Relaxed structures from a DFT study of NbCp(CO)4 adsorbed on Si-terminated NbSi2(10-12) precovered with 15.6 Nb per nm²

They can include metastable forms and reference structures, such as a clean host or a free molecule. Learned potentials proposed many of the starting structures, and made any amorphous part.

A slab (Nb68Si80), relaxed in rev-vdW-DF2 with the first 60 atoms held:
148
Lattice="14.3393 0 0 -1.4309 14.2677 0 0 0 25" pbc="T T F"
Si 10.837 1.617 6
Si 6.56 2.243 6.037
Si -0.275 5.184 6
Si 9.787 5.81 6.037
Si 2.952 8.751 6
Si 13.014 9.377 6.037
Si 6.179 12.318 6
Si 1.902 12.944 6.037
Si 13.782 0.504 6.487
Si 2.67 4.071 6.487
Si 5.897 7.638 6.487
Si 9.124 11.205 6.487
Nb 8.364 0.541 6.881
Si 4.105 1.081 6.863
Nb 11.592 4.108 6.881
Si 7.332 4.648 6.863
Nb 0.479 7.675 6.881
Si 10.559 8.215 6.863
Nb 3.706 11.241 6.881
Si -0.553 11.782 6.863
Nb 0.284 2.986 7.313
Nb 3.511 6.553 7.313
Nb 6.738 10.12 7.313
Nb 9.965 13.687 7.313
Nb 1.702 0.082 7.744
Nb 4.929 3.648 7.744
Nb 8.156 7.215 7.744
Nb 11.384 10.782 7.744
Si 9.119 3.031 7.763
Si 12.346 6.598 7.763
Si 1.234 10.165 7.763
Si 4.461 13.732 7.763
Si 12.238 1.901 8.138
Si 1.126 5.468 8.138
Si 4.353 9.035 8.138
Si 7.58 12.602 8.138
Si 6.803 2.023 8.588
Si 2.526 2.649 8.626
Si 10.03 5.59 8.588
Si 5.753 6.216 8.626
Si 13.257 9.157 8.588
Si 8.981 9.783 8.626
Si 2.145 12.724 8.588
Si 12.208 13.35 8.626
Si 9.748 0.911 9.076
Si 12.975 4.478 9.076
Si 1.863 8.045 9.076
Si 5.09 11.611 9.076
Nb 4.331 0.947 9.47
Si 0.071 1.487 9.451
Nb 7.558 4.514 9.47
Si 3.298 5.054 9.451
Nb 10.785 8.081 9.47
Si 6.525 8.621 9.451
Nb -0.327 11.648 9.47
Si 9.753 12.188 9.451
Nb 10.589 3.393 9.901
Nb -0.523 6.959 9.901
Nb 2.704 10.526 9.901
Nb 5.931 14.093 9.901
Nb 11.992 0.463 10.336
Nb 0.883 4.019 10.325
Nb 4.123 7.591 10.324
Nb 7.342 11.171 10.33
Si 5.075 3.416 10.397
Si 8.297 6.993 10.366
Si 11.536 10.564 10.384
Si 0.422 14.123 10.396
Si 8.193 2.295 10.774
Si 11.438 5.867 10.757
Si 0.334 9.424 10.761
Si 3.541 13.002 10.775
Si 1.751 6.564 11.1
Si 4.975 10.146 11.13
Si 2.753 2.388 11.177
Si 12.832 3.018 11.158
Si 5.981 5.961 11.165
Si 9.206 9.531 11.161
Si 12.43 13.088 11.177
Si 8.17 13.745 11.187
Si 9.022 4.838 11.627
Si 12.254 8.4 11.627
Si 5.768 1.276 11.708
Si 1.122 11.969 11.674
Nb 0.221 1.312 12.033
Si 13.608 5.482 12.036
Si 2.53 9.023 12.036
Nb 9.91 12.011 12.042
Si 10.375 1.958 12.059
Nb 3.455 4.88 12.055
Nb 6.71 8.463 12.061
Si 5.732 12.648 12.058
Nb 6.604 3.794 12.526
Nb 9.806 7.346 12.465
Nb 3.335 0.215 12.578
Nb 13.018 10.92 12.562
Si 12.019 0.218 12.919
Nb 8.129 0.804 12.948
Si 0.922 3.768 12.913
Nb 11.377 4.365 12.912
Si 4.21 7.337 12.93
Nb 0.298 7.811 12.851
Si 7.389 10.969 12.914
Nb 3.493 11.4 12.858
Si 6.849 6.252 13.427
Si 3.464 2.699 13.542
Si 10.027 9.794 13.474
Si -1.179 13.411 13.549
Nb 9.071 5.001 14.213
Nb 12.361 8.655 14.196
Si 0.361 9.85 14.309
Nb 1.085 12.262 14.331
Nb 5.653 1.528 14.394
Si 3.501 13.392 14.361
Nb 1.347 1.311 14.631
Nb 10.522 2.124 14.612
Si 7.867 2.827 14.625
Si 13.407 2.957 14.567
Nb 4.68 4.753 14.64
Nb 13.722 5.688 14.612
Si 11.079 6.504 14.598
Nb 2.825 9.186 14.58
Si 5.749 10.019 14.636
Nb 11.096 11.959 14.611
Nb 6.016 12.751 14.591
Si 8.815 13.595 14.601
Si 2.477 6.524 14.668
Nb 8.025 8.15 14.739
Nb 12.917 0.494 15.235
Nb 1.799 4.103 15.228
Nb 5.244 7.54 15.211
Nb 8.442 11.049 15.198
Nb 7.032 5.434 15.903
Nb 8.359 0.718 16.005
Nb 11.547 4.384 15.991
Nb 0.431 7.88 15.952
Nb 10.385 9.187 15.984
Nb 3.708 11.418 15.955
Nb -0.808 13.234 16.128
Nb 3.731 2.467 16.151
Nb 13.006 10.399 16.194
Nb 1.853 13.946 16.282
Nb 9.509 6.287 16.728
Nb 12.224 7.227 16.745
Nb 1.197 10.723 16.651
Nb 4.417 14.179 16.721
Nb 6.375 2.746 16.794
Nb 9.062 3.446 16.806

A slab (Nb68Si80), relaxed in rev-vdW-DF2 with the first 60 atoms held:
148
Lattice="14.3393 0 0 -1.4309 14.2677 0 0 0 25" pbc="T T F"
Si 10.837 1.617 6
Si 6.56 2.243 6.037
Si -0.275 5.184 6
Si 9.787 5.81 6.037
Si 2.952 8.751 6
Si 13.014 9.377 6.037
Si 6.179 12.318 6
Si 1.902 12.944 6.037
Si 13.782 0.504 6.487
Si 2.67 4.071 6.487
Si 5.897 7.638 6.487
Si 9.124 11.205 6.487
Nb 8.364 0.541 6.881
Si 4.105 1.081 6.863
Nb 11.592 4.108 6.881
Si 7.332 4.648 6.863
Nb 0.479 7.675 6.881
Si 10.559 8.215 6.863
Nb 3.706 11.241 6.881
Si -0.553 11.782 6.863
Nb 0.284 2.986 7.313
Nb 3.511 6.553 7.313
Nb 6.738 10.12 7.313
Nb 9.965 13.687 7.313
Nb 1.702 0.082 7.744
Nb 4.929 3.648 7.744
Nb 8.156 7.215 7.744
Nb 11.384 10.782 7.744
Si 9.119 3.031 7.763
Si 12.346 6.598 7.763
Si 1.234 10.165 7.763
Si 4.461 13.732 7.763
Si 12.238 1.901 8.138
Si 1.126 5.468 8.138
Si 4.353 9.035 8.138
Si 7.58 12.602 8.138
Si 6.803 2.023 8.588
Si 2.526 2.649 8.626
Si 10.03 5.59 8.588
Si 5.753 6.216 8.626
Si 13.257 9.157 8.588
Si 8.981 9.783 8.626
Si 2.145 12.724 8.588
Si 12.208 13.35 8.626
Si 9.748 0.911 9.076
Si 12.975 4.478 9.076
Si 1.863 8.045 9.076
Si 5.09 11.611 9.076
Nb 4.331 0.947 9.47
Si 0.071 1.487 9.451
Nb 7.558 4.514 9.47
Si 3.298 5.054 9.451
Nb 10.785 8.081 9.47
Si 6.525 8.621 9.451
Nb -0.327 11.648 9.47
Si 9.753 12.188 9.451
Nb 10.589 3.393 9.901
Nb -0.523 6.959 9.901
Nb 2.704 10.526 9.901
Nb 5.931 14.093 9.901
Nb 11.982 0.466 10.267
Nb 0.886 4.035 10.337
Si 5.087 3.424 10.4
Si 8.303 7.003 10.371
Nb 4.133 7.6 10.356
Si 11.524 10.55 10.373
Nb 7.351 11.178 10.351
Si 0.426 14.146 10.374
Si 8.151 2.305 10.729
Si 11.443 5.85 10.743
Si 0.331 9.401 10.72
Si 3.545 13.022 10.722
Si 12.848 3.009 11.104
Si 12.438 13.097 11.138
Si 2.748 2.407 11.182
Si 6.01 5.98 11.22
Si 1.712 6.603 11.188
Si 9.252 9.569 11.232
Si 5.005 10.113 11.204
Si 8.2 13.725 11.22
Si 9.029 4.814 11.591
Si 1.096 12.012 11.595
Si 5.681 1.296 11.734
Si 12.216 8.387 11.663
Nb 0.212 1.301 12.043
Si 10.261 1.989 12.03
Nb 3.47 4.91 12.024
Si 13.599 5.523 12.032
Si 2.45 9.02 12.056
Si 5.688 12.627 12.05
Nb 6.818 8.496 12.201
Nb 10.031 12.058 12.175
Nb 13.108 10.88 12.385
Nb 6.602 3.771 12.546
Nb 9.826 7.269 12.488
Nb 3.275 0.235 12.591
Si 12.05 0.471 12.746
Nb 3.369 11.464 12.763
Nb 8.004 0.835 12.854
Si 0.83 3.769 12.928
Nb 11.4 4.291 12.884
Nb 0.187 7.925 12.906
Si 7.594 11.098 12.938
Si 4.211 7.387 12.991
Si -1.069 13.32 13.448
Si 6.961 6.192 13.495
Si 3.358 2.768 13.596
Si 9.688 9.638 13.744
Si 4.976 9.906 13.909
Si 8.504 13.714 13.862
Nb 9.069 4.645 14.152
Nb 1.165 12.165 14.222
Si 1.988 6.431 14.345
Nb 12.061 8.47 14.287
Si 3.525 13.422 14.322
Nb 5.503 1.616 14.502
Si 13.369 2.674 14.529
Nb 4.435 5.085 14.537
Nb 10.548 1.986 14.57
Nb 13.641 5.603 14.58
Nb 2.505 9.106 14.62
Si -0.142 9.96 14.595
Nb 11.659 11.265 14.626
Nb 5.951 12.477 14.59
Nb 1.379 1.197 14.679
Si 7.847 2.564 14.731
Si 10.966 6.234 14.68
Nb 12.838 0.031 14.991
Nb 8.57 7.526 15.049
Nb 5.601 7.713 15.138
Nb 7.161 9.902 15.159
Nb 9.069 11.699 15.162
Nb 1.654 4.032 15.285
Nb 6.858 4.792 15.754
Nb 8.455 0.401 15.916
Nb 3.602 11.347 15.884
Nb 11.619 4.128 15.996
Nb 0.304 7.857 16.022
Nb -0.698 12.711 16.056
Nb 3.797 2.754 16.186
Nb 1.825 13.992 16.209
Nb 12.733 9.705 16.739
Nb 1.097 10.768 16.719
Nb 4.437 13.942 16.704
Nb 12.244 6.878 16.753
Nb 9.18 3.121 16.857
Nb 9.39 5.702 16.85
Nb 6.523 2.283 17.004

A slab (Nb68Si80), relaxed in rev-vdW-DF2 with the first 60 atoms held:
148
Lattice="14.3393 0 0 -1.4309 14.2677 0 0 0 25" pbc="T T F"
Si 10.837 1.617 6
Si 6.56 2.243 6.037
Si -0.275 5.184 6
Si 9.787 5.81 6.037
Si 2.952 8.751 6
Si 13.014 9.377 6.037
Si 6.179 12.318 6
Si 1.902 12.944 6.037
Si 13.782 0.504 6.487
Si 2.67 4.071 6.487
Si 5.897 7.638 6.487
Si 9.124 11.205 6.487
Nb 8.364 0.541 6.881
Si 4.105 1.081 6.863
Nb 11.592 4.108 6.881
Si 7.332 4.648 6.863
Nb 0.479 7.675 6.881
Si 10.559 8.215 6.863
Nb 3.706 11.241 6.881
Si -0.553 11.782 6.863
Nb 0.284 2.986 7.313
Nb 3.511 6.553 7.313
Nb 6.738 10.12 7.313
Nb 9.965 13.687 7.313
Nb 1.702 0.082 7.744
Nb 4.929 3.648 7.744
Nb 8.156 7.215 7.744
Nb 11.384 10.782 7.744
Si 9.119 3.031 7.763
Si 12.346 6.598 7.763
Si 1.234 10.165 7.763
Si 4.461 13.732 7.763
Si 12.238 1.901 8.138
Si 1.126 5.468 8.138
Si 4.353 9.035 8.138
Si 7.58 12.602 8.138
Si 6.803 2.023 8.588
Si 2.526 2.649 8.626
Si 10.03 5.59 8.588
Si 5.753 6.216 8.626
Si 13.257 9.157 8.588
Si 8.981 9.783 8.626
Si 2.145 12.724 8.588
Si 12.208 13.35 8.626
Si 9.748 0.911 9.076
Si 12.975 4.478 9.076
Si 1.863 8.045 9.076
Si 5.09 11.611 9.076
Nb 4.331 0.947 9.47
Si 0.071 1.487 9.451
Nb 7.558 4.514 9.47
Si 3.298 5.054 9.451
Nb 10.785 8.081 9.47
Si 6.525 8.621 9.451
Nb -0.327 11.648 9.47
Si 9.753 12.188 9.451
Nb 10.589 3.393 9.901
Nb -0.523 6.959 9.901
Nb 2.704 10.526 9.901
Nb 5.931 14.093 9.901
Nb 12.002 0.457 10.318
Nb 0.89 4.023 10.318
Nb 4.117 7.59 10.318
Nb 7.344 11.157 10.318
Si 5.086 3.423 10.394
Si 8.313 6.99 10.394
Si 11.54 10.557 10.394
Si 0.428 14.124 10.394
Si 8.199 2.302 10.763
Si 11.426 5.869 10.763
Si 0.314 9.436 10.763
Si 3.541 13.003 10.763
Si 12.851 3.009 11.121
Si 1.739 6.576 11.121
Si 4.966 10.143 11.121
Si 8.193 13.71 11.121
Si 2.757 2.389 11.177
Si 5.984 5.956 11.177
Si 9.211 9.523 11.177
Si 12.439 13.09 11.177
Si 5.774 1.276 11.687
Si 9.001 4.843 11.687
Si 12.228 8.41 11.687
Si 1.116 11.977 11.687
Nb 0.238 1.323 12.031
Si 10.388 1.88 12.027
Nb 3.465 4.89 12.031
Si 13.615 5.447 12.027
Nb 6.692 8.457 12.031
Si 2.503 9.014 12.027
Nb 9.92 12.024 12.031
Si 5.73 12.581 12.027
Nb 3.339 0.226 12.575
Nb 6.566 3.793 12.575
Nb 9.793 7.36 12.575
Nb 13.02 10.927 12.575
Nb 8.142 0.699 12.844
Nb 11.369 4.265 12.844
Nb 0.257 7.832 12.844
Nb 3.484 11.399 12.844
Si 12.084 0.194 12.911
Si 0.972 3.76 12.911
Si 4.199 7.327 12.911
Si 7.426 10.894 12.911
Si 3.566 2.732 13.522
Si 6.793 6.299 13.522
Si 10.02 9.866 13.522
Si -1.092 13.433 13.522
Si 8.22 2.725 14.294
Si 11.447 6.292 14.294
Si 0.335 9.859 14.294
Si 3.562 13.426 14.294
Nb 5.777 1.58 14.377
Nb 9.004 5.147 14.377
Nb 12.231 8.714 14.377
Nb 1.119 12.281 14.377
Nb 1.439 1.343 14.599
Nb 10.705 2.067 14.575
Si 13.506 2.961 14.593
Nb 4.667 4.91 14.599
Nb -0.407 5.634 14.575
Si 2.394 6.527 14.593
Nb 7.894 8.477 14.599
Nb 2.82 9.201 14.575
Si 5.621 10.094 14.593
Nb 11.121 12.044 14.599
Nb 6.047 12.768 14.575
Si 8.848 13.661 14.593
Nb 13.003 0.517 15.238
Nb 1.891 4.084 15.238
Nb 5.118 7.651 15.238
Nb 8.345 11.218 15.238
Nb 8.363 0.761 15.934
Nb 11.59 4.328 15.934
Nb 0.478 7.895 15.934
Nb 3.705 11.462 15.934
Nb 3.885 2.587 16.103
Nb 7.112 6.154 16.103
Nb 10.339 9.721 16.103
Nb -0.773 13.288 16.103
Nb 6.632 3.405 16.207
Nb 9.859 6.972 16.207
Nb 13.086 10.539 16.207
Nb 1.974 14.106 16.207
Nb 9.119 3.542 16.653
Nb 12.346 7.109 16.653
Nb 1.234 10.676 16.653
Nb 4.461 14.243 16.653

A slab (Nb68Si80), relaxed in rev-vdW-DF2 with the first 60 atoms held:
148
Lattice="14.3393 0 0 -1.4309 14.2677 0 0 0 25" pbc="T T F"
Si 10.837 1.617 6
Si 6.56 2.243 6.037
Si -0.275 5.184 6
Si 9.787 5.81 6.037
Si 2.952 8.751 6
Si 13.014 9.377 6.037
Si 6.179 12.318 6
Si 1.902 12.944 6.037
Si 13.782 0.504 6.487
Si 2.67 4.071 6.487
Si 5.897 7.638 6.487
Si 9.124 11.205 6.487
Nb 8.364 0.541 6.881
Si 4.105 1.081 6.863
Nb 11.592 4.108 6.881
Si 7.332 4.648 6.863
Nb 0.479 7.675 6.881
Si 10.559 8.215 6.863
Nb 3.706 11.241 6.881
Si -0.553 11.782 6.863
Nb 0.284 2.986 7.313
Nb 3.511 6.553 7.313
Nb 6.738 10.12 7.313
Nb 9.965 13.687 7.313
Nb 1.702 0.082 7.744
Nb 4.929 3.648 7.744
Nb 8.156 7.215 7.744
Nb 11.384 10.782 7.744
Si 9.119 3.031 7.763
Si 12.346 6.598 7.763
Si 1.234 10.165 7.763
Si 4.461 13.732 7.763
Si 12.238 1.901 8.138
Si 1.126 5.468 8.138
Si 4.353 9.035 8.138
Si 7.58 12.602 8.138
Si 6.803 2.023 8.588
Si 2.526 2.649 8.626
Si 10.03 5.59 8.588
Si 5.753 6.216 8.626
Si 13.257 9.157 8.588
Si 8.981 9.783 8.626
Si 2.145 12.724 8.588
Si 12.208 13.35 8.626
Si 9.748 0.911 9.076
Si 12.975 4.478 9.076
Si 1.863 8.045 9.076
Si 5.09 11.611 9.076
Nb 4.331 0.947 9.47
Si 0.071 1.487 9.451
Nb 7.558 4.514 9.47
Si 3.298 5.054 9.451
Nb 10.785 8.081 9.47
Si 6.525 8.621 9.451
Nb -0.327 11.648 9.47
Si 9.753 12.188 9.451
Nb 10.589 3.393 9.901
Nb -0.523 6.959 9.901
Nb 2.704 10.526 9.901
Nb 5.931 14.093 9.901
Nb 11.99 0.469 10.313
Nb 0.882 4.028 10.339
Nb 4.114 7.588 10.329
Nb 7.356 11.17 10.337
Si 5.069 3.413 10.401
Si 8.3 6.995 10.378
Si 11.53 10.56 10.38
Si 0.42 14.129 10.381
Si 8.17 2.291 10.77
Si 11.439 5.866 10.762
Si 0.325 9.427 10.759
Si 3.56 12.996 10.765
Si 4.988 10.129 11.101
Si 2.747 2.382 11.175
Si 12.832 3.031 11.159
Si 5.972 5.956 11.166
Si 1.722 6.583 11.162
Si 9.221 9.54 11.164
Si 12.423 13.087 11.159
Si 8.184 13.735 11.203
Si 9.018 4.837 11.623
Si 12.251 8.397 11.627
Si 1.146 11.959 11.608
Si 5.757 1.267 11.714
Nb 0.213 1.306 12.033
Si 2.496 9.044 12.038
Si 10.322 2.005 12.062
Nb 3.441 4.864 12.057
Si 13.622 5.538 12.059
Nb 6.703 8.455 12.069
Nb 9.964 12.036 12.121
Si 5.755 12.649 12.054
Nb 6.597 3.782 12.538
Nb 9.82 7.338 12.508
Nb 13.062 10.899 12.48
Nb 3.308 0.203 12.581
Si 11.998 0.412 12.843
Nb 3.531 11.369 12.846
Nb 8.117 0.799 12.948
Si 0.88 3.769 12.93
Nb 11.383 4.367 12.929
Si 4.159 7.369 12.919
Nb 0.27 7.93 12.927
Si 7.41 10.962 12.921
Si 6.794 6.232 13.434
Si -1.041 13.358 13.432
Si 9.973 9.757 13.463
Si 3.409 2.672 13.56
Nb 9.026 4.944 14.2
Nb 12.272 8.52 14.205
Nb 1.245 12.148 14.167
Si 3.555 13.385 14.331
Nb 5.627 1.53 14.399
Si 8.893 13.547 14.526
Nb 10.498 2.081 14.61
Si 13.375 2.835 14.571
Nb 4.611 4.749 14.63
Nb 13.703 5.668 14.617
Si 2.386 6.505 14.599
Nb 2.614 9.228 14.607
Si -0.079 10.035 14.646
Si 5.691 10.001 14.626
Nb 6.017 12.706 14.587
Nb 1.332 1.261 14.65
Si 7.846 2.784 14.664
Si 11.029 6.402 14.679
Nb 7.93 8.133 14.751
Nb 11.294 11.528 14.789
Nb 13.005 0.25 15.082
Nb 1.766 4.055 15.244
Nb 5.145 7.523 15.198
Nb 8.449 11.05 15.203
Nb 6.96 5.326 15.864
Nb -0.77 12.623 15.931
Nb 8.365 0.639 15.982
Nb 11.554 4.268 16.007
Nb 0.434 7.895 15.983
Nb 10.243 8.886 15.954
Nb 3.653 11.409 15.963
Nb 3.704 2.427 16.171
Nb 1.815 13.889 16.179
Nb 4.392 14.124 16.73
Nb 6.367 2.626 16.824
Nb 9.07 3.393 16.843
Nb 9.419 6.106 16.777
Nb 12.301 6.97 16.802
Nb 12.715 9.772 16.786
Nb 1.121 10.77 16.761

A slab (C9H5Nb69O4Si80), relaxed in rev-vdW-DF2 with the first 60 atoms held:
167
Lattice="14.3393 0 0 -1.4309 14.2677 0 0 0 30" pbc="T T F"
Si 10.837 1.617 6
Si 6.56 2.243 6.037
Si -0.275 5.184 6
Si 9.787 5.81 6.037
Si 2.952 8.751 6
Si 13.014 9.377 6.037
Si 6.179 12.318 6
Si 1.902 12.944 6.037
Si 13.782 0.504 6.487
Si 2.67 4.071 6.487
Si 5.897 7.638 6.487
Si 9.124 11.205 6.487
Nb 8.364 0.541 6.881
Si 4.105 1.081 6.863
Nb 11.592 4.108 6.881
Si 7.332 4.648 6.863
Nb 0.479 7.675 6.881
Si 10.559 8.215 6.863
Nb 3.706 11.241 6.881
Si -0.553 11.782 6.863
Nb 0.284 2.986 7.313
Nb 3.511 6.553 7.313
Nb 6.738 10.12 7.313
Nb 9.965 13.687 7.313
Nb 1.702 0.082 7.744
Nb 4.929 3.648 7.744
Nb 8.156 7.215 7.744
Nb 11.384 10.782 7.744
Si 9.119 3.031 7.763
Si 12.346 6.598 7.763
Si 1.234 10.165 7.763
Si 4.461 13.732 7.763
Si 12.238 1.901 8.138
Si 1.126 5.468 8.138
Si 4.353 9.035 8.138
Si 7.58 12.602 8.138
Si 6.803 2.023 8.588
Si 2.526 2.649 8.626
Si 10.03 5.59 8.588
Si 5.753 6.216 8.626
Si 13.257 9.157 8.588
Si 8.981 9.783 8.626
Si 2.145 12.724 8.588
Si 12.208 13.35 8.626
Si 9.748 0.911 9.076
Si 12.975 4.478 9.076
Si 1.863 8.045 9.076
Si 5.09 11.611 9.076
Nb 4.331 0.947 9.47
Si 0.071 1.487 9.451
Nb 7.558 4.514 9.47
Si 3.298 5.054 9.451
Nb 10.785 8.081 9.47
Si 6.525 8.621 9.451
Nb -0.327 11.648 9.47
Si 9.753 12.188 9.451
Nb 10.589 3.393 9.901
Nb -0.523 6.959 9.901
Nb 2.704 10.526 9.901
Nb 5.931 14.093 9.901
Nb 11.98 0.469 10.276
Nb 0.888 4.038 10.323
Nb 4.13 7.597 10.34
Si 5.084 3.427 10.398
Si 8.317 7.012 10.387
Si 11.531 10.553 10.35
Nb 7.361 11.173 10.389
Si 0.439 14.112 10.361
Si 8.146 2.308 10.721
Si 11.428 5.877 10.737
Si 0.307 9.418 10.742
Si 3.524 13.011 10.735
Si 12.852 3.026 11.127
Si 1.728 6.573 11.136
Si 12.461 13.116 11.136
Si 2.753 2.402 11.191
Si 6.004 5.983 11.223
Si 4.988 10.123 11.216
Si 8.204 13.707 11.22
Si 9.255 9.565 11.279
Si 9.006 4.84 11.598
Si 5.692 1.278 11.701
Si 12.237 8.368 11.658
Si 1.008 12.007 11.675
Nb 0.277 1.316 11.945
Si 10.254 1.971 11.969
Nb 3.426 4.863 12.046
Si 13.594 5.473 12.03
Si 2.442 9.022 12.03
Si 5.672 12.601 12.056
Nb 6.81 8.502 12.198
Nb 10.088 12.112 12.197
Nb 13.018 10.852 12.442
Nb 3.318 0.235 12.523
Nb 6.616 3.772 12.54
Nb 9.843 7.301 12.543
Si 12.136 0.561 12.754
Nb 8.017 0.827 12.84
Nb 11.34 4.337 12.839
Nb 3.297 11.467 12.78
Si 0.937 3.787 12.932
Si 4.194 7.397 12.931
Nb 0.214 7.851 12.861
Si 7.612 11.063 13.047
Si 7.007 6.229 13.48
Si 10.401 9.881 13.523
Si 12.79 13.352 13.609
Si 3.394 2.622 13.715
Si 5.005 9.932 13.836
Si 8.393 13.611 13.932
Si 13.03 2.628 14.128
Nb 9.043 4.693 14.169
Si 2.083 6.364 14.24
Nb 12.26 8.266 14.259
Nb 0.849 12.317 14.327
Si 3.311 13.384 14.343
Nb 5.639 1.491 14.399
Nb 4.576 5.024 14.408
Nb 0.974 1.363 14.511
Nb 10.373 1.961 14.493
Nb 13.713 5.435 14.573
Nb 2.581 9.107 14.579
Si 0.024 9.816 14.578
Nb 5.788 12.518 14.618
Si 7.836 2.61 14.74
Si 10.983 6.197 14.75
Nb 8.501 7.594 15.111
Nb 5.475 7.656 15.078
Nb 12.133 11.269 15.14
Nb 10.729 14.157 15.163
Nb 1.853 4.002 15.286
Nb 7.049 9.917 15.286
Nb 9.247 11.614 15.313
Nb 3.077 0.514 15.745
Nb 6.834 4.832 15.758
Nb 8.328 0.413 15.93
Nb 11.593 3.981 15.931
Nb 3.514 11.346 15.872
Nb 0.516 7.596 15.978
Nb 4.307 2.946 16.301
Nb -1.036 13.403 16.285
C 8.909 9.97 16.573
Nb 0.765 11.094 16.702
C 10.727 12.504 16.654
Nb 4.08 13.952 16.686
Nb 12.933 9.22 16.834
Nb 9.199 3.122 16.859
Nb 9.436 5.761 16.869
Nb 12.355 6.549 16.89
O 8.213 8.88 16.884
Nb 6.625 2.227 17.116
O 11.33 13.663 17.147
C 12.984 11.241 17.485
C 11.209 8.37 17.657
Nb 10.715 10.623 17.814
O 10.55 7.266 17.975
O -0.614 12.244 18.043
H 7.856 10.755 19.081
H 9.255 13.064 19.066
C 8.885 10.879 19.407
C 9.619 12.097 19.405
C 9.738 9.847 19.885
C 10.932 11.824 19.879
H 9.472 8.799 19.994
H 11.743 12.543 19.967
C 11.004 10.433 20.184
H 11.88 9.907 20.554

A slab (C9H5Nb69O4Si80), relaxed in rev-vdW-DF2 with the first 60 atoms held:
167
Lattice="14.3393 0 0 -1.4309 14.2677 0 0 0 30" pbc="T T F"
Si 10.837 1.617 6
Si 6.56 2.243 6.037
Si -0.275 5.184 6
Si 9.787 5.81 6.037
Si 2.952 8.751 6
Si 13.014 9.377 6.037
Si 6.179 12.318 6
Si 1.902 12.944 6.037
Si 13.782 0.504 6.487
Si 2.67 4.071 6.487
Si 5.897 7.638 6.487
Si 9.124 11.205 6.487
Nb 8.364 0.541 6.881
Si 4.105 1.081 6.863
Nb 11.592 4.108 6.881
Si 7.332 4.648 6.863
Nb 0.479 7.675 6.881
Si 10.559 8.215 6.863
Nb 3.706 11.241 6.881
Si -0.553 11.782 6.863
Nb 0.284 2.986 7.313
Nb 3.511 6.553 7.313
Nb 6.738 10.12 7.313
Nb 9.965 13.687 7.313
Nb 1.702 0.082 7.744
Nb 4.929 3.648 7.744
Nb 8.156 7.215 7.744
Nb 11.384 10.782 7.744
Si 9.119 3.031 7.763
Si 12.346 6.598 7.763
Si 1.234 10.165 7.763
Si 4.461 13.732 7.763
Si 12.238 1.901 8.138
Si 1.126 5.468 8.138
Si 4.353 9.035 8.138
Si 7.58 12.602 8.138
Si 6.803 2.023 8.588
Si 2.526 2.649 8.626
Si 10.03 5.59 8.588
Si 5.753 6.216 8.626
Si 13.257 9.157 8.588
Si 8.981 9.783 8.626
Si 2.145 12.724 8.588
Si 12.208 13.35 8.626
Si 9.748 0.911 9.076
Si 12.975 4.478 9.076
Si 1.863 8.045 9.076
Si 5.09 11.611 9.076
Nb 4.331 0.947 9.47
Si 0.071 1.487 9.451
Nb 7.558 4.514 9.47
Si 3.298 5.054 9.451
Nb 10.785 8.081 9.47
Si 6.525 8.621 9.451
Nb -0.327 11.648 9.47
Si 9.753 12.188 9.451
Nb 10.589 3.393 9.901
Nb -0.523 6.959 9.901
Nb 2.704 10.526 9.901
Nb 5.931 14.093 9.901
Nb 11.979 0.464 10.261
Nb 0.889 4.03 10.331
Si 5.089 3.421 10.403
Si 8.305 7.006 10.368
Nb 4.136 7.599 10.354
Si 11.522 10.55 10.366
Nb 7.35 11.179 10.357
Si 0.432 14.14 10.388
Si 8.137 2.305 10.739
Si 11.443 5.849 10.737
Si 0.333 9.399 10.714
Si 3.54 13.026 10.742
Si 12.847 3.009 11.103
Si 12.444 13.098 11.14
Si 2.747 2.398 11.196
Si 6.011 5.981 11.217
Si 1.718 6.595 11.168
Si 9.258 9.573 11.233
Si 4.99 10.124 11.218
Si 8.198 13.725 11.228
Si 9.023 4.817 11.583
Si 12.222 8.383 11.644
Si 1.084 12.004 11.627
Si 5.672 1.298 11.764
Nb 0.206 1.29 12.036
Si 10.251 1.994 12.019
Nb 3.476 4.916 12.022
Si 13.603 5.504 12.018
Si 2.461 9.016 12.04
Si 5.684 12.635 12.063
Nb 6.82 8.508 12.193
Nb 10.046 12.059 12.182
Nb 13.106 10.866 12.377
Nb 9.831 7.27 12.485
Nb 3.28 0.229 12.629
Nb 6.589 3.78 12.562
Si 12.042 0.479 12.727
Nb 3.344 11.47 12.795
Nb 8.005 0.84 12.88
Si 0.855 3.752 12.915
Nb 11.397 4.296 12.87
Nb 0.198 7.904 12.879
Si 7.609 11.102 12.94
Si 4.22 7.381 12.988
Si 6.983 6.219 13.478
Si -1.142 13.304 13.496
Si 3.395 2.784 13.58
Si 9.744 9.653 13.738
Si 4.985 9.911 13.894
Si 8.519 13.723 13.874
Nb 9.076 4.64 14.138
Si 1.987 6.391 14.296
Nb 12.077 8.411 14.257
Nb 1.071 12.147 14.286
Si 3.521 13.408 14.412
Nb 5.537 1.613 14.525
Si 13.337 2.678 14.498
Nb 4.451 5.071 14.543
Nb 1.336 1.221 14.606
Nb 10.531 1.997 14.553
Nb 13.632 5.59 14.565
Nb 2.488 9.037 14.59
Si -0.128 9.881 14.575
Nb 6.024 12.515 14.599
Si 10.955 6.217 14.69
Nb 11.746 11.222 14.658
Si 7.855 2.582 14.787
Nb 12.751 0.041 14.995
Nb 8.601 7.55 15.05
Nb 5.608 7.727 15.125
Nb 7.172 9.917 15.158
Nb 9.097 11.703 15.159
Nb 1.606 4.034 15.279
Nb 6.952 4.906 15.758
Nb 3.673 11.269 15.877
Nb 8.485 0.418 15.96
Nb 11.628 4.113 15.988
Nb 0.335 7.804 16.011
Nb 3.741 2.696 16.17
Nb -0.784 12.865 16.201
Nb 1.788 14.042 16.334
Nb 12.655 9.561 16.724
Nb 1.016 10.741 16.727
Nb 12.232 6.858 16.756
Nb 9.251 3.102 16.887
Nb 9.379 5.704 16.857
Nb 4.444 13.906 16.916
Nb 6.552 2.382 17.068
C 3.257 12.373 17.765
O 2.849 11.077 17.862
C 4.64 1.094 17.951
O 4.699 2.492 18.062
C 0.69 13.051 18.084
O -0.278 12.139 18.168
C 2.452 1.267 19.25
Nb 2.246 13.829 19.212
O 1.81 2.229 19.257
H 3.991 11.56 20.483
H 1.326 11.179 20.562
C 3.256 12.284 20.825
C 1.851 12.082 20.865
C 1.249 13.283 21.333
C 3.532 13.607 21.28
H 4.516 14.062 21.358
H 0.186 13.447 21.486
C 2.296 14.225 21.6
H 3.597 0.964 21.989
